Relaxed structures: Pm-3m KTaO3(100) on F-43m ZnSe(100)

2 cells of KTaO3(100) on 2 of ZnSe(100), with [01-1] along [001]; the film is strained by +0.2% and +0.2% in the plane and +0.1% along its normal. The learned potential PET-MAD placed the film on the substrate, for up to three pairs of terminations. DFT then relaxed up to 6 Å on each side of the interface, with the rest of the substrate held and the rest of the film rigid, and the same atoms of each slab alone.

The interface (10 K, 30 O, 14 Se, 10 Ta and 14 Zn atoms), relaxed in r2SCAN+rVV10:
78
Lattice="3.9914 3.9914 0 -3.9914 3.9914 0 0 0 53.76" pbc="T T F"
Zn 1.99 2.002 6.866
Se -0.246 1.996 6.989
Se 0.238 5.988 6.985
Zn -0.005 3.993 8.452
Zn 3.988 3.991 8.451
Se -2 4.002 9.881
Se 1.991 3.98 9.88
Zn -1.996 1.996 11.292
Zn 1.996 1.996 11.292
Se 0 1.996 12.703
Se 0 5.987 12.703
Zn 0 0 14.115
Zn 0 3.991 14.115
Se -1.996 3.991 15.526
Se 1.996 3.991 15.526
Zn -1.996 1.996 16.937
Zn 1.996 1.996 16.937
Se 0 1.996 18.348
Se 0 5.987 18.348
Zn -0.003 3.989 19.75
Zn 3.988 3.992 19.766
Se -1.988 3.982 21.166
Se 1.98 3.981 21.167
Zn -1.995 5.977 22.583
Zn 1.979 5.978 22.575
Se -0.013 1.768 24.007
Se -0.003 6.167 24.052
Zn -0.008 3.959 24.751
K -2.062 5.873 26.56
O -0.059 3.901 26.73
Ta -0.07 3.873 28.546
O -0.047 1.839 28.645
O -2.104 3.898 28.64
O 1.975 3.857 28.642
O -0.084 5.918 28.66
Ta -0.069 7.865 28.867
O -0.067 3.876 30.731
K -2.064 5.871 30.693
K 1.927 5.87 30.67
O -0.067 7.871 30.716
O -0.068 1.879 32.712
O -2.064 3.875 32.712
Ta -0.068 3.875 32.712
O 1.928 3.875 32.712
O -0.068 5.871 32.712
Ta -0.068 7.867 32.712
O -0.068 3.875 34.705
K -2.064 5.871 34.705
K 1.928 5.871 34.705
O -0.068 7.867 34.705
O -0.068 1.879 36.699
O -2.064 3.875 36.699
Ta -0.068 3.875 36.699
O 1.928 3.875 36.699
O -0.068 5.871 36.699
Ta -0.068 7.867 36.699
O -0.068 3.875 38.693
K -2.064 5.871 38.693
K 1.928 5.871 38.693
O -0.068 7.867 38.693
O -0.068 1.879 40.686
O -2.064 3.875 40.686
Ta -0.068 3.875 40.686
O 1.928 3.875 40.686
O -0.068 5.871 40.686
Ta -0.068 7.867 40.686
O -0.068 7.865 42.646
O -0.066 3.873 42.691
K -2.063 5.868 42.738
K 1.928 5.87 42.711
Ta -0.067 3.875 44.536
O -0.089 1.929 44.805
O -2.009 3.849 44.803
O 1.875 3.895 44.81
O -0.045 5.814 44.805
Ta -0.069 7.867 44.945
O -0.063 7.865 46.725
K 1.93 5.872 46.862

The strained slab of Pm-3m KTaO3(100) alone (10 K, 30 O and 10 Ta atoms), relaxed in r2SCAN+rVV10:
50
Lattice="3.9914 3.9914 0 -3.9914 3.9914 0 0 0 33.6" pbc="T T F"
K -2.078 5.845 6.682
O -0.081 3.848 6.784
Ta -0.083 3.849 8.566
O -0.059 1.799 8.69
O 1.968 3.824 8.69
O -2.131 3.871 8.689
O -0.105 5.897 8.69
Ta -0.083 7.84 8.968
O -0.082 3.849 10.842
K -2.078 5.845 10.793
K 1.913 5.844 10.768
O -0.082 7.84 10.807
O -0.083 1.854 12.812
O -2.078 3.849 12.812
Ta -0.083 3.849 12.812
O 1.913 3.849 12.812
O -0.083 5.845 12.812
Ta -0.083 7.841 12.812
O -0.083 3.849 14.806
K -2.078 5.845 14.806
K 1.913 5.845 14.806
O -0.083 7.841 14.806
O -0.083 1.854 16.8
O -2.078 3.849 16.8
Ta -0.083 3.849 16.8
O 1.913 3.849 16.8
O -0.083 5.845 16.8
Ta -0.083 7.841 16.8
O -0.083 3.849 18.794
K -2.078 5.845 18.794
K 1.913 5.845 18.794
O -0.083 7.841 18.794
O -0.083 1.854 20.787
O -2.078 3.849 20.787
Ta -0.083 3.849 20.787
O 1.913 3.849 20.787
O -0.083 5.845 20.787
Ta -0.083 7.841 20.787
O -0.083 7.839 22.747
O -0.08 3.847 22.792
K -2.078 5.842 22.839
K 1.914 5.844 22.812
Ta -0.082 3.849 24.637
O -0.104 1.903 24.906
O -2.023 3.823 24.904
O 1.86 3.869 24.911
O -0.06 5.788 24.906
Ta -0.084 7.841 25.046
O -0.078 7.839 26.826
K 1.915 5.846 26.963

The interface (10 K, 30 O, 14 Se, 10 Ta and 14 Zn atoms), relaxed in r2SCAN+rVV10:
78
Lattice="3.9914 3.9914 0 -3.9914 3.9914 0 0 0 53.76" pbc="T T F"
Se -0.01 1.993 6.544
Zn -0.003 0.492 8.27
Zn 0 3.499 8.266
Se -1.997 3.993 9.587
Se 1.991 3.994 9.59
Zn -1.974 5.989 11.017
Zn 1.976 5.99 11.019
Se 0 1.996 12.424
Se 0 5.987 12.424
Zn 0 0 13.835
Zn 0 3.991 13.835
Se -1.996 3.991 15.246
Se 1.996 3.991 15.246
Zn -1.996 1.996 16.657
Zn 1.996 1.996 16.657
Se 0 1.996 18.068
Se 0 5.987 18.068
Zn 0 0 19.48
Zn 0 3.991 19.48
Se -2.01 3.993 20.889
Se 2.008 4.018 20.882
Zn -1.941 6.02 22.274
Zn 1.92 5.991 22.325
Se 0.009 2.126 23.692
Se -0.044 5.788 23.749
Zn -3.548 3.97 24.532
Zn 0.004 3.467 25.755
Se -2.248 3.715 26.441
O 1.176 3.987 27.099
K -0.783 6.242 27.141
Ta 1.238 4.149 29.009
O 3.308 4.075 29.018
O 1.317 2.042 29.084
O -0.728 4.079 29.135
O 1.246 6.068 29.106
Ta -2.726 4.136 29.182
K -0.726 2.089 31.053
O -2.733 4.069 31.079
O 1.291 4.053 31.083
K -0.725 6.088 31.082
O 1.274 2.075 33.071
Ta -2.717 4.07 33.071
O -0.721 4.07 33.071
Ta 1.274 4.07 33.071
O 3.27 4.07 33.071
O 1.274 6.066 33.071
K -0.721 2.075 35.064
O -2.717 4.07 35.064
O 1.274 4.07 35.064
K -0.721 6.066 35.064
O 1.274 2.075 37.058
Ta -2.717 4.07 37.058
O -0.721 4.07 37.058
Ta 1.274 4.07 37.058
O 3.27 4.07 37.058
O 1.274 6.066 37.058
K -0.721 2.075 39.052
O -2.717 4.07 39.052
O 1.274 4.07 39.052
K -0.721 6.066 39.052
O 1.274 2.075 41.046
Ta -2.717 4.07 41.046
O -0.721 4.07 41.046
Ta 1.274 4.07 41.046
O 3.27 4.07 41.046
O 1.274 6.066 41.046
O -2.718 4.069 43.006
K -0.721 2.073 43.07
O 1.277 4.068 43.05
K -0.721 6.063 43.097
Ta 1.275 4.07 44.896
O 1.253 2.124 45.164
O -0.666 4.044 45.163
O 3.217 4.09 45.169
O 1.297 6.009 45.164
Ta -2.718 4.071 45.304
O -2.713 4.069 47.084
K -0.719 2.076 47.221
